Relaxed structures from a DFT study of interstitial H at the double Shockley stacking fault (6,2) on (0001) in SiC (P63mc); 4H polytype

They can include metastable forms, forms that only their symmetry keeps from distorting, and reference structures, such as a clean host or a free molecule. Many lattices were held, and may come from another functional. Learned potentials proposed many of the starting structures, and made any amorphous part.

A periodic cell with the fault and a point defect at one site (144 C, 1 H and 144 Si atoms, charge +1), relaxed in r2SCAN:
289
Lattice="9.2277 -5.3276 0 0 10.6552 0 -1.538 0.8879 30.1994" pbc="T T T"
Si 7.69 -2.666 0.009
Si 3.077 -0.002 0.009
Si 6.153 -0.002 0.009
Si 1.539 2.662 0.009
Si 4.615 2.662 0.009
Si 7.69 2.662 0.009
Si 0.001 5.326 0.009
Si 3.076 5.326 0.009
Si 6.152 5.326 0.009
Si 1.539 7.989 0.009
Si 4.614 7.99 0.009
Si 0.001 10.653 0.009
C 4.617 -2.666 1.894
C 7.693 -2.666 1.894
C 0.003 -0.002 1.894
C 3.079 -0.002 1.894
C 6.155 -0.002 1.894
C 1.541 2.662 1.894
C 4.617 2.662 1.894
C 7.693 2.662 1.894
C 0.003 5.325 1.894
C 3.079 5.325 1.894
C 6.155 5.326 1.894
C 1.541 7.989 1.895
Si 7.693 -4.442 2.524
Si 3.079 -1.778 2.524
Si 6.155 -1.778 2.524
Si 1.541 0.886 2.524
Si 4.617 0.886 2.524
Si 7.693 0.886 2.524
Si 0.003 3.549 2.524
Si 3.079 3.55 2.524
Si 6.155 3.55 2.524
Si 1.541 6.213 2.524
Si 4.617 6.214 2.524
Si 0.003 8.877 2.524
C 7.694 -4.442 4.417
C 3.08 -1.778 4.418
C 6.156 -1.778 4.417
C 1.542 0.886 4.417
C 4.618 0.886 4.417
C 7.694 0.886 4.417
C 0.004 3.55 4.417
C 3.08 3.55 4.418
C 6.156 3.55 4.417
C 1.542 6.213 4.417
C 4.618 6.213 4.417
C 0.005 8.877 4.417
Si 4.618 -2.666 5.037
Si 7.694 -2.666 5.037
Si 0.004 -0.002 5.037
Si 3.08 -0.002 5.037
Si 6.156 -0.002 5.037
Si 1.542 2.662 5.037
Si 4.618 2.662 5.037
Si 7.694 2.662 5.037
Si 0.004 5.326 5.037
Si 3.08 5.326 5.037
Si 6.156 5.326 5.037
Si 1.542 7.989 5.037
C 4.619 -2.665 6.927
C 7.694 -2.665 6.927
C 0.005 -0.001 6.927
C 3.081 -0.001 6.927
C 6.156 -0.002 6.927
C 1.542 2.662 6.927
C 4.619 2.662 6.927
C 7.694 2.662 6.927
C 0.004 5.326 6.927
C 3.081 5.326 6.927
C 6.157 5.326 6.927
C 1.543 7.99 6.927
Si 6.156 -3.553 7.553
Si 1.543 -0.889 7.552
Si 4.619 -0.889 7.553
Si 7.694 -0.889 7.553
Si 0.004 1.774 7.552
Si 3.081 1.775 7.552
Si 6.157 1.774 7.552
Si 1.543 4.438 7.552
Si 4.619 4.438 7.552
Si 7.695 4.438 7.553
Si 0.005 7.102 7.552
Si 3.081 7.103 7.552
C 1.543 -0.887 9.45
C 3.082 1.775 9.449
C 6.159 1.774 9.45
C 1.543 4.439 9.45
C 4.62 4.439 9.45
C 0.006 7.103 9.45
C 6.157 -3.552 9.451
C 4.619 -0.888 9.451
C 7.695 -0.889 9.451
C 0.005 1.775 9.451
C 7.695 4.439 9.451
C 3.081 7.104 9.45
Si 4.62 -2.664 10.069
Si 7.695 -2.665 10.067
Si 0.005 -0.001 10.069
Si 3.082 0 10.069
Si 6.157 -0.001 10.069
Si 1.544 2.662 10.064
Si 4.622 2.662 10.064
Si 7.696 2.664 10.068
Si 0.005 5.328 10.064
Si 3.083 5.328 10.063
Si 6.158 5.327 10.069
Si 1.544 7.994 10.064
C 4.621 -2.662 11.963
C 7.695 -2.664 11.963
C 0.006 0.001 11.964
C 3.083 0.001 11.963
C 6.158 0 11.964
C 1.546 2.663 11.96
C 4.626 2.661 11.958
C 7.697 2.664 11.962
C 0.006 5.33 11.96
C 3.084 5.329 11.959
C 6.159 5.328 11.963
C 1.545 7.998 11.959
Si 7.697 -4.44 12.585
Si 3.084 -1.773 12.583
Si 6.158 -1.774 12.585
Si 1.545 0.886 12.582
Si 4.621 0.887 12.585
Si 7.694 0.891 12.583
Si 3.092 3.547 12.558
Si 0.004 3.551 12.566
Si 6.161 3.553 12.583
Si 1.545 6.227 12.558
Si 4.624 6.218 12.582
Si 0.005 8.881 12.585
C 7.698 -4.435 14.48
C 3.084 -1.771 14.477
C 6.162 -1.773 14.48
C 1.546 0.886 14.478
C 4.619 0.891 14.48
C 7.694 0.892 14.478
C 3.104 3.545 14.465
C 0.017 3.56 14.475
C 6.161 3.553 14.476
C 1.548 6.24 14.466
C 4.623 6.219 14.476
C 0.007 8.879 14.48
Si 1.594 4.47 14.932
Si 6.161 -3.548 15.106
Si 1.544 -0.89 15.106
Si 4.62 -0.886 15.105
Si 7.687 -0.875 15.103
Si 0.012 1.765 15.102
Si 3.079 1.765 15.107
Si 6.155 1.779 15.106
Si 4.636 4.446 15.097
Si 7.696 4.441 15.105
Si -0.005 7.109 15.107
Si 3.094 7.116 15.097
H 0.722 3.972 16.36
C 4.612 -0.894 16.993
C 7.692 -0.884 17.001
C 0.005 1.775 17
C 3.08 1.768 17
C 6.15 1.775 16.995
C 1.487 4.409 17.041
C 4.603 4.433 16.985
C 7.684 4.439 16.993
C -0.004 7.109 17
C 3.065 7.096 16.985
C 6.152 7.102 16.994
C 1.536 9.765 16.995
Si 7.685 -2.667 17.635
Si 3.076 -0.014 17.63
Si 6.141 0 17.629
Si 4.616 2.658 17.63
Si 7.679 2.669 17.631
Si 3.096 5.339 17.61
Si 6.149 5.328 17.625
Si 1.534 7.995 17.63
Si 4.614 7.987 17.625
Si -0.005 10.646 17.629
Si 1.553 2.589 17.69
Si -0.057 5.377 17.69
C 7.684 -2.668 19.513
C 3.07 -0.006 19.513
C 6.144 -0.004 19.512
C 1.533 2.649 19.54
C 4.609 2.66 19.511
C 7.682 2.661 19.513
C -0.015 5.33 19.54
C 3.052 5.313 19.487
C 6.143 5.323 19.507
C 1.533 7.988 19.511
C 4.606 7.985 19.506
C -0.007 10.65 19.512
Si 6.144 -1.781 20.145
Si 4.607 0.883 20.146
Si 3.074 3.543 20.15
Si 6.145 3.55 20.146
Si 1.53 6.218 20.149
Si 4.604 6.21 20.134
Si 7.682 6.21 20.144
Si -0.007 8.875 20.146
Si 3.071 8.874 20.145
Si 1.531 0.869 20.16
Si 7.671 0.891 20.16
Si -0.012 3.544 20.157
C 6.145 -1.78 22.024
C 1.532 0.88 22.033
C 4.607 0.885 22.026
C 7.68 0.885 22.033
C -0.007 3.547 22.03
C 3.071 3.55 22.025
C 6.145 3.549 22.025
C 1.533 6.212 22.025
C 4.603 6.209 22.016
C 7.683 6.211 22.023
C -0.005 8.875 22.025
C 3.071 8.875 22.025
Si 4.608 -0.891 22.663
Si 7.681 -0.892 22.666
Si -0.008 1.77 22.665
Si 3.07 1.772 22.664
Si 6.143 1.774 22.667
Si 1.532 4.436 22.664
Si 4.608 4.437 22.662
Si 7.684 4.435 22.662
Si -0.006 7.1 22.664
Si 3.07 7.1 22.662
Si 6.144 7.098 22.658
Si 1.533 9.76 22.666
C 4.61 -0.891 24.549
C 3.072 1.773 24.55
C 1.534 4.436 24.549
C 4.61 4.437 24.549
C 7.686 4.436 24.549
C -0.003 7.099 24.549
C 3.072 7.1 24.548
C 6.147 7.099 24.546
C 7.685 -0.892 24.551
C -0.004 1.772 24.55
C 6.147 1.773 24.552
C 1.534 9.762 24.551
Si 6.147 -1.78 25.178
Si 1.534 0.884 25.178
Si 4.61 0.884 25.179
Si 7.686 0.884 25.179
Si -0.004 3.548 25.179
Si 3.073 3.549 25.178
Si 6.149 3.549 25.179
Si 1.535 6.212 25.178
Si 4.61 6.212 25.178
Si 7.685 6.212 25.178
Si -0.004 8.875 25.179
Si 3.073 8.875 25.179
C 6.15 -1.779 27.059
C 1.536 0.885 27.06
C 4.612 0.885 27.06
C 7.688 0.885 27.06
C -0.001 3.549 27.06
C 3.075 3.549 27.06
C 6.15 3.549 27.06
C 1.536 6.213 27.06
C 4.612 6.213 27.059
C 7.688 6.213 27.059
C -0.002 8.876 27.06
C 3.074 8.876 27.06
Si 7.688 -2.666 27.694
Si 3.075 -0.003 27.694
Si 6.15 -0.003 27.694
Si 1.537 2.661 27.694
Si 4.613 2.661 27.694
Si 7.688 2.661 27.694
Si -0.001 5.325 27.694
Si 3.075 5.325 27.694
Si 6.15 5.325 27.694
Si 1.537 7.989 27.694
Si 4.612 7.989 27.694
Si -0.002 10.653 27.693
C 7.69 -2.666 29.584
C 3.076 -0.002 29.583
C 6.152 -0.002 29.583
C 1.539 2.662 29.584
C 4.614 2.662 29.584
C 7.69 2.662 29.584
C 0 5.326 29.584
C 3.076 5.326 29.584
C 6.152 5.326 29.583
C 1.538 7.989 29.584
C 4.614 7.989 29.583
C 0 10.653 29.583

A periodic cell with the fault and a point defect at one site (144 C, 1 H and 144 Si atoms, charge +1), relaxed in r2SCAN:
289
Lattice="9.2277 -5.3276 0 0 10.6552 0 -1.538 0.8879 30.1994" pbc="T T T"
Si 4.616 -2.665 0.008
Si 7.691 -2.665 0.008
Si 0.002 -0.001 0.008
Si 3.078 -0.001 0.008
Si 6.153 -0.001 0.008
Si 1.539 2.662 0.008
Si 4.615 2.662 0.008
Si 7.691 2.662 0.008
Si 0.002 5.326 0.008
Si 3.078 5.326 0.008
Si 6.154 5.326 0.008
Si 1.54 7.99 0.008
C 4.615 -2.665 1.893
C 7.691 -2.665 1.894
C 0.001 -0.001 1.894
C 3.077 -0.001 1.893
C 6.153 -0.001 1.893
C 1.539 2.663 1.893
C 4.615 2.663 1.893
C 7.691 2.663 1.893
C 0.001 5.327 1.894
C 3.077 5.327 1.893
C 6.153 5.327 1.893
C 1.539 7.991 1.893
Si 7.69 -4.44 2.523
Si 3.077 -1.777 2.523
Si 6.152 -1.777 2.523
Si 1.539 0.887 2.523
Si 4.615 0.887 2.523
Si 7.69 0.887 2.523
Si 0.001 3.551 2.523
Si 3.077 3.551 2.523
Si 6.152 3.551 2.523
Si 1.539 6.215 2.523
Si 4.615 6.215 2.523
Si 0.001 8.879 2.523
C 7.689 -4.44 4.417
C 3.075 -1.776 4.416
C 6.151 -1.776 4.416
C 1.537 0.888 4.416
C 4.613 0.888 4.416
C 7.689 0.888 4.416
C -0.001 3.552 4.416
C 3.075 3.552 4.416
C 6.151 3.552 4.416
C 1.537 6.216 4.416
C 4.613 6.216 4.416
C -0.001 8.879 4.416
Si 4.613 -2.663 5.036
Si 7.689 -2.664 5.036
Si -0.001 0 5.036
Si 3.075 0 5.036
Si 6.15 0 5.037
Si 1.537 2.664 5.036
Si 4.613 2.664 5.036
Si 7.688 2.664 5.036
Si -0.001 5.328 5.036
Si 3.075 5.328 5.036
Si 6.15 5.328 5.036
Si 1.537 7.992 5.036
C 4.61 -2.662 6.926
C 7.686 -2.662 6.926
C -0.003 0.001 6.926
C 3.073 0.001 6.926
C 6.148 0.001 6.926
C 1.535 2.665 6.926
C 4.611 2.665 6.926
C 7.686 2.665 6.926
C -0.004 5.329 6.926
C 3.073 5.329 6.926
C 6.148 5.329 6.926
C 1.535 7.993 6.926
Si 6.148 -3.55 7.551
Si 1.535 -0.887 7.552
Si 4.61 -0.887 7.552
Si 7.686 -0.886 7.551
Si -0.003 1.777 7.551
Si 3.073 1.777 7.551
Si 6.148 1.777 7.552
Si 1.535 4.441 7.551
Si 4.61 4.441 7.552
Si 7.686 4.441 7.551
Si -0.004 7.106 7.551
Si 3.072 7.105 7.552
C 1.534 -0.886 9.45
C 7.685 -0.885 9.449
C -0.004 1.778 9.449
C 3.072 1.778 9.45
C 6.147 1.778 9.45
C 1.533 4.442 9.449
C 4.608 4.441 9.449
C 7.685 4.442 9.449
C -0.004 7.107 9.449
C 3.071 7.105 9.45
C 6.146 7.105 9.449
C 4.61 -0.886 9.45
Si 7.684 -2.661 10.062
Si 3.072 0.002 10.066
Si 6.147 0.003 10.068
Si 1.534 2.667 10.063
Si 4.61 2.666 10.068
Si 7.685 2.666 10.067
Si -0.004 5.333 10.063
Si 3.071 5.33 10.067
Si 6.145 5.328 10.063
Si 1.534 7.993 10.068
Si 4.609 7.993 10.068
Si -0.005 10.656 10.063
C 4.608 -2.661 11.962
C 7.683 -2.66 11.958
C 3.073 0.002 11.962
C 6.146 0.003 11.962
C 1.533 2.668 11.959
C 4.609 2.666 11.963
C 7.684 2.667 11.961
C -0.005 5.337 11.957
C 3.07 5.33 11.961
C 6.141 5.328 11.958
C 1.533 7.994 11.963
C -0.006 10.657 11.959
Si 6.143 -1.771 12.581
Si 1.536 0.889 12.564
Si 4.609 0.892 12.584
Si 7.683 0.893 12.582
Si -0.005 3.566 12.556
Si 3.073 3.556 12.582
Si 6.147 3.553 12.584
Si 1.535 6.219 12.584
Si 4.606 6.219 12.582
Si 7.676 6.214 12.558
Si -0.006 8.879 12.582
Si 3.07 8.881 12.584
C 3.069 -1.771 14.48
C 6.145 -1.772 14.475
C 1.523 0.897 14.473
C 4.606 0.892 14.479
C 7.684 0.894 14.476
C -0.008 3.58 14.463
C 3.073 3.557 14.477
C 6.15 3.556 14.48
C 1.533 6.217 14.48
C 4.606 6.218 14.476
C 7.666 6.213 14.466
C -0.005 8.879 14.477
Si -0.051 1.812 14.929
Si 4.607 -0.884 15.105
Si 7.673 -0.874 15.097
Si 3.08 1.789 15.102
Si 6.148 1.779 15.104
Si 1.546 4.447 15.106
Si 4.613 4.444 15.105
Si 7.689 4.432 15.107
Si -0.004 7.102 15.105
Si 3.071 7.106 15.104
Si 6.132 7.11 15.097
Si 1.529 9.757 15.102
H 0.777 1.25 16.358
C 4.615 -0.89 16.993
C 7.702 -0.898 16.985
C 0.054 1.748 17.043
C 3.076 1.778 16.999
C 6.156 1.769 16.993
C 1.544 4.445 16.998
C 4.618 4.438 16.994
C 7.688 4.433 17
C 0.003 7.1 16.994
C 3.083 7.103 16.993
C 6.162 7.096 16.984
C 1.533 9.767 17.001
Si 4.617 -2.664 17.626
Si 7.669 -2.658 17.61
Si 3.082 -0.003 17.634
Si 6.154 -0.005 17.625
Si 7.691 2.65 17.63
Si 4.625 2.662 17.629
Si 0.005 5.329 17.63
Si 3.088 5.332 17.63
Si 6.151 5.321 17.63
Si 1.544 7.981 17.629
Si 1.595 2.709 17.684
Si -0.015 10.578 17.696
C 4.623 -2.669 19.507
C 7.713 -2.679 19.487
C 3.083 -0.004 19.513
C 6.161 -0.007 19.507
C 1.553 2.666 19.537
C 4.623 2.66 19.512
C 7.697 2.658 19.513
C 0.006 5.324 19.511
C 3.084 5.324 19.513
C 6.158 5.323 19.511
C 1.546 7.986 19.512
C 0.006 10.64 19.543
Si 6.161 -1.782 20.135
Si 4.623 0.883 20.144
Si 7.696 0.882 20.145
Si 6.16 3.547 20.146
Si 0.009 3.553 20.148
Si 1.546 6.21 20.146
Si 4.621 6.212 20.145
Si 3.084 8.873 20.144
Si 1.552 0.881 20.157
Si 3.095 3.554 20.159
Si 7.692 6.207 20.151
Si 0.007 8.859 20.161
C 7.695 -4.442 22.026
C 3.083 -1.78 22.023
C 6.162 -1.782 22.016
C 1.545 0.884 22.03
C 4.621 0.884 22.023
C 7.695 0.884 22.025
C 0.005 3.548 22.024
C 3.086 3.55 22.032
C 6.158 3.549 22.025
C 1.544 6.211 22.025
C 4.62 6.212 22.025
C 0.007 8.872 22.034
Si 6.157 -3.555 22.662
Si 1.546 -0.893 22.665
Si 4.622 -0.893 22.658
Si 7.695 -0.891 22.661
Si 0.006 1.773 22.664
Si 3.084 1.772 22.665
Si 6.158 1.772 22.662
Si 1.544 4.436 22.663
Si 4.622 4.438 22.666
Si 7.695 4.435 22.664
Si 0.005 7.096 22.666
Si 3.082 7.099 22.662
C 6.156 -3.554 24.548
C 4.62 -0.892 24.545
C 7.694 -0.891 24.548
C 0.005 1.773 24.549
C 6.157 1.773 24.548
C 1.542 4.436 24.549
C 7.695 4.437 24.549
C 3.08 7.1 24.549
C 1.543 -0.891 24.55
C 3.081 1.773 24.55
C 4.62 4.438 24.551
C 0.004 7.099 24.551
Si 7.694 -4.442 25.178
Si 3.082 -1.779 25.177
Si 6.157 -1.779 25.177
Si 1.543 0.885 25.178
Si 4.619 0.884 25.177
Si 7.694 0.885 25.178
Si 0.004 3.549 25.178
Si 3.081 3.549 25.178
Si 6.157 3.549 25.179
Si 1.543 6.212 25.179
Si 4.619 6.213 25.178
Si 0.005 8.876 25.178
C 7.693 -4.442 27.059
C 3.08 -1.778 27.059
C 6.155 -1.778 27.059
C 1.541 0.886 27.059
C 4.617 0.885 27.059
C 7.693 0.885 27.06
C 0.003 3.55 27.059
C 3.079 3.55 27.059
C 6.155 3.549 27.06
C 1.541 6.213 27.06
C 4.617 6.214 27.06
C 0.003 8.877 27.06
Si 4.617 -2.666 27.693
Si 7.693 -2.666 27.693
Si 0.003 -0.002 27.693
Si 3.079 -0.002 27.693
Si 6.155 -0.002 27.693
Si 1.541 2.662 27.693
Si 4.617 2.661 27.693
Si 7.693 2.662 27.693
Si 0.003 5.326 27.693
Si 3.079 5.326 27.694
Si 6.155 5.326 27.693
Si 1.542 7.989 27.693
C 4.616 -2.665 29.583
C 7.691 -2.665 29.583
C 0.002 -0.001 29.583
C 3.078 -0.001 29.583
C 6.154 -0.002 29.583
C 1.54 2.662 29.583
C 4.616 2.662 29.583
C 7.692 2.662 29.583
C 0.002 5.326 29.583
C 3.078 5.326 29.583
C 6.154 5.326 29.583
C 1.54 7.99 29.583

A periodic cell with the fault and a point defect at one site (144 C, 1 H and 144 Si atoms, charge +1), relaxed in r2SCAN:
289
Lattice="9.2277 -5.3276 0 0 10.6552 0 -1.538 0.8879 30.1994" pbc="T T T"
Si 4.615 -2.663 0.008
Si 7.691 -2.663 0.008
Si 0.001 0.001 0.008
Si 3.077 0 0.008
Si 6.153 0.001 0.008
Si 1.539 2.664 0.008
Si 4.615 2.664 0.008
Si 7.691 2.664 0.008
Si 0.001 5.328 0.008
Si 3.077 5.328 0.008
Si 6.153 5.328 0.008
Si 1.539 7.992 0.008
C 4.616 -2.665 1.894
C 7.692 -2.665 1.894
C 0.002 -0.001 1.894
C 3.078 -0.001 1.894
C 6.154 -0.001 1.894
C 1.54 2.663 1.894
C 4.616 2.663 1.894
C 7.692 2.663 1.894
C 0.003 5.327 1.894
C 3.078 5.326 1.894
C 6.154 5.326 1.894
C 1.54 7.99 1.894
Si 7.692 -4.441 2.523
Si 3.078 -1.777 2.523
Si 6.154 -1.777 2.523
Si 1.54 0.887 2.523
Si 4.616 0.886 2.523
Si 7.692 0.886 2.523
Si 0.002 3.55 2.523
Si 3.078 3.55 2.523
Si 6.154 3.55 2.523
Si 1.54 6.214 2.524
Si 4.616 6.214 2.523
Si 0.002 8.878 2.523
C 7.693 -4.442 4.417
C 3.079 -1.779 4.417
C 6.155 -1.779 4.417
C 1.541 0.885 4.417
C 4.617 0.885 4.417
C 7.693 0.885 4.417
C 0.003 3.549 4.417
C 3.079 3.549 4.417
C 6.155 3.549 4.417
C 1.541 6.213 4.417
C 4.617 6.213 4.417
C 0.003 8.877 4.417
Si 7.693 -2.666 5.037
Si 3.079 -0.003 5.037
Si 6.155 -0.003 5.037
Si 1.541 2.661 5.037
Si 4.617 2.661 5.037
Si 7.692 2.661 5.037
Si 0.003 5.325 5.037
Si 3.079 5.325 5.037
Si 6.155 5.325 5.037
Si 1.541 7.989 5.037
Si 4.617 7.989 5.037
Si 0.003 10.653 5.037
C 7.692 -2.667 6.926
C 3.078 -0.004 6.927
C 6.154 -0.004 6.926
C 1.54 2.66 6.927
C 4.616 2.66 6.926
C 7.692 2.66 6.926
C 0.002 5.323 6.927
C 3.078 5.324 6.927
C 6.154 5.324 6.926
C 1.54 7.987 6.927
C 4.616 7.987 6.926
C 0.002 10.652 6.927
Si 4.617 -0.892 7.551
Si 7.692 -0.892 7.553
Si 0.002 1.772 7.552
Si 3.078 1.772 7.552
Si 6.153 1.771 7.552
Si 1.54 4.436 7.552
Si 4.616 4.436 7.552
Si 7.692 4.436 7.551
Si 0.002 7.099 7.551
Si 3.078 7.099 7.551
Si 6.155 7.099 7.552
Si 1.54 9.763 7.551
C 4.616 -0.894 9.449
C 0.002 1.771 9.45
C 3.078 1.771 9.45
C 6.152 1.77 9.449
C 7.691 4.434 9.449
C 0.001 7.097 9.449
C 3.079 7.097 9.449
C 6.155 7.097 9.449
C 1.54 9.762 9.449
C 7.692 -0.894 9.45
C 1.54 4.435 9.45
C 4.616 4.434 9.45
Si 7.692 -2.669 10.068
Si 3.079 -0.005 10.063
Si 6.154 -0.006 10.067
Si 1.54 2.659 10.066
Si 4.616 2.659 10.068
Si 7.689 2.657 10.063
Si 0.002 5.321 10.068
Si 3.079 5.321 10.068
Si 6.154 5.321 10.067
Si 1.54 7.984 10.062
Si 4.618 7.984 10.063
Si 0.001 10.65 10.063
C 7.691 -2.671 11.963
C 3.08 -0.008 11.959
C 6.153 -0.008 11.961
C 1.54 2.658 11.962
C 4.616 2.657 11.963
C 7.686 2.653 11.957
C 0.001 5.32 11.962
C 3.078 5.319 11.962
C 6.154 5.319 11.961
C 1.54 7.983 11.958
C 4.621 7.981 11.957
C 0 10.648 11.959
Si 6.155 -1.782 12.584
Si 1.54 0.884 12.564
Si 4.618 0.882 12.582
Si 7.69 0.877 12.582
Si 0.001 3.544 12.584
Si 3.079 3.544 12.584
Si 6.152 3.545 12.584
Si 1.54 6.204 12.581
Si 4.617 6.205 12.582
Si 7.689 6.209 12.582
Si -0.008 8.866 12.557
Si 3.087 8.866 12.557
C 6.151 -1.783 14.48
C 1.54 0.868 14.473
C 4.619 0.881 14.477
C 7.69 0.878 14.476
C 0.003 3.541 14.479
C 3.077 3.541 14.479
C 6.155 3.545 14.48
C 1.54 6.205 14.475
C 4.618 6.205 14.476
C 7.688 6.209 14.477
C -0.016 8.857 14.464
C 3.095 8.857 14.465
Si 1.539 9.703 14.929
Si 4.625 -0.887 15.106
Si 7.691 -0.896 15.104
Si -0.012 1.77 15.102
Si 3.091 1.77 15.102
Si 6.157 1.771 15.105
Si 1.54 4.429 15.105
Si 4.616 4.432 15.104
Si 7.682 4.441 15.106
Si -0.002 7.08 15.096
Si 3.082 7.08 15.097
Si 6.15 7.099 15.105
H 1.541 0.047 16.355
C 6.153 -3.55 16.994
C 4.622 -0.889 16.999
C 7.694 -0.884 16.993
C 1.539 -0.829 17.042
C -0.001 1.771 16.999
C 3.08 1.771 17
C 6.154 1.777 16.994
C 1.539 4.439 16.993
C 4.612 4.444 16.993
C 7.684 4.439 16.999
C 0.002 7.115 16.984
C 3.077 7.115 16.984
Si 4.621 -2.663 17.63
Si 7.686 -2.656 17.628
Si 6.164 0.005 17.63
Si 1.539 2.668 17.634
Si 4.621 2.672 17.629
Si 7.686 2.664 17.63
Si 0.004 5.329 17.625
Si 3.075 5.329 17.625
Si 6.142 5.333 17.63
Si 1.54 7.968 17.609
Si 3.148 0.024 17.69
Si -0.07 10.679 17.689
C 4.615 -2.658 19.51
C 7.69 -2.656 19.511
C -0.009 0.011 19.54
C 3.087 0.011 19.54
C 6.154 0.007 19.512
C 1.539 2.67 19.513
C 4.616 2.671 19.512
C 7.69 2.669 19.51
C 0.002 5.337 19.506
C 3.076 5.337 19.506
C 6.151 5.334 19.512
C 1.539 8.018 19.486
Si 3.083 -1.771 20.149
Si 6.152 -1.768 20.145
Si 7.692 0.894 20.145
Si 0 3.56 20.144
Si 3.077 3.56 20.144
Si 6.152 3.559 20.145
Si 1.538 6.225 20.134
Si 4.613 6.222 20.145
Si -0.006 8.884 20.149
Si 7.677 -4.425 20.159
Si 1.539 0.902 20.156
Si 4.627 0.902 20.159
C 7.686 -4.431 22.032
C 3.075 -1.771 22.025
C 6.151 -1.769 22.025
C 1.538 0.896 22.03
C 4.617 0.897 22.033
C 7.69 0.894 22.024
C -0.001 3.56 22.023
C 3.076 3.56 22.023
C 6.152 3.558 22.025
C 1.538 6.228 22.015
C 4.613 6.222 22.024
C 0.001 8.885 22.025
Si 6.148 -3.544 22.666
Si 1.538 -0.882 22.663
Si 4.614 -0.882 22.663
Si 7.689 -0.881 22.662
Si -0.001 1.785 22.665
Si 3.077 1.785 22.665
Si 6.155 1.784 22.666
Si 1.538 4.448 22.657
Si 4.614 4.446 22.662
Si 7.689 4.446 22.663
Si 0 7.109 22.662
Si 3.076 7.109 22.661
C 1.538 -0.883 24.549
C 4.613 -0.883 24.549
C 7.689 -0.883 24.548
C 0 1.782 24.55
C 3.076 1.782 24.55
C 1.538 4.446 24.545
C 4.614 4.444 24.548
C 7.69 4.444 24.549
C 0 7.108 24.548
C 3.075 7.108 24.548
C 6.15 -3.547 24.551
C 6.153 1.781 24.551
Si 7.689 -4.435 25.178
Si 3.076 -1.772 25.178
Si 6.151 -1.771 25.179
Si 1.538 0.893 25.178
Si 4.614 0.893 25.178
Si 7.69 0.892 25.178
Si 0 3.557 25.177
Si 3.076 3.557 25.177
Si 6.152 3.556 25.178
Si 1.538 6.22 25.177
Si 4.613 6.22 25.178
Si 0 8.883 25.178
C 7.69 -4.437 27.059
C 3.076 -1.773 27.059
C 6.152 -1.773 27.06
C 1.538 0.891 27.059
C 4.614 0.891 27.059
C 7.69 0.891 27.06
C 0.001 3.555 27.059
C 3.076 3.555 27.059
C 6.152 3.555 27.06
C 1.538 6.218 27.059
C 4.614 6.218 27.06
C 0 8.882 27.059
Si 4.614 -2.661 27.693
Si 7.69 -2.661 27.693
Si 0 0.002 27.693
Si 3.076 0.002 27.693
Si 6.152 0.003 27.693
Si 1.538 2.666 27.693
Si 4.614 2.666 27.693
Si 7.69 2.666 27.693
Si 0 5.33 27.693
Si 3.076 5.33 27.693
Si 6.152 5.33 27.694
Si 1.538 7.994 27.693
C 4.615 -2.663 29.583
C 7.691 -2.663 29.583
C 0.001 0.001 29.583
C 3.077 0.001 29.583
C 6.153 0.001 29.583
C 1.539 2.665 29.583
C 4.615 2.665 29.583
C 7.691 2.665 29.583
C 0.001 5.328 29.583
C 3.077 5.328 29.583
C 6.153 5.328 29.583
C 1.539 7.992 29.583
